Relaxed crystal structures

TiSnSe3 (Pnma), relaxed in HSE06+D3:
{"group": "Pnma", "cell": {"a": 9.006, "b": 3.664, "c": 13.793}, "sites": [["Ti", "4c", 0.1581, 0.25, 0.0497], ["Sn", "4c", 0.0337, 0.25, 0.6675], ["Se", "4c", 0.0173, 0.25, 0.8914], ["Se", "4c", 0.1718, 0.25, 0.4864], ["Se", "4c", 0.2605, 0.25, 0.2192]]}

Dy2Se3 (Pnma), relaxed in HSE06+D3:
{"group": "Pnma", "cell": {"a": 10.941, "b": 3.945, "c": 10.68}, "sites": [["Dy", "4c", 0.0138, 0.25, 0.1878], ["Dy", "4c", 0.1951, 0.25, 0.5008], ["Se", "4c", 0.1191, 0.25, 0.9438], ["Se", "4c", 0.2733, 0.25, 0.1989], ["Se", "4c", 0.4556, 0.25, 0.8756]]}

Tm2S3 (Pnma), relaxed in HSE06+D3:
{"group": "Pnma", "cell": {"a": 10.338, "b": 3.746, "c": 10.148}, "sites": [["Tm", "4c", 0.0113, 0.25, 0.1874], ["Tm", "4c", 0.1933, 0.25, 0.5028], ["S", "4c", 0.1191, 0.25, 0.9445], ["S", "4c", 0.2727, 0.25, 0.1975], ["S", "4c", 0.4544, 0.25, 0.8742]]}

BaCu2S2 (Pnma), relaxed in HSE06+D3:
{"group": "Pnma", "cell": {"a": 9.104, "b": 3.963, "c": 10.191}, "sites": [["Ba", "4c", 0.242, 0.25, 0.1766], ["Cu", "4c", 0.054, 0.25, 0.8874], ["Cu", "4c", 0.0836, 0.25, 0.4547], ["S", "4c", 0.3418, 0.25, 0.4607], ["S", "4c", 0.4792, 0.25, 0.8319]]}
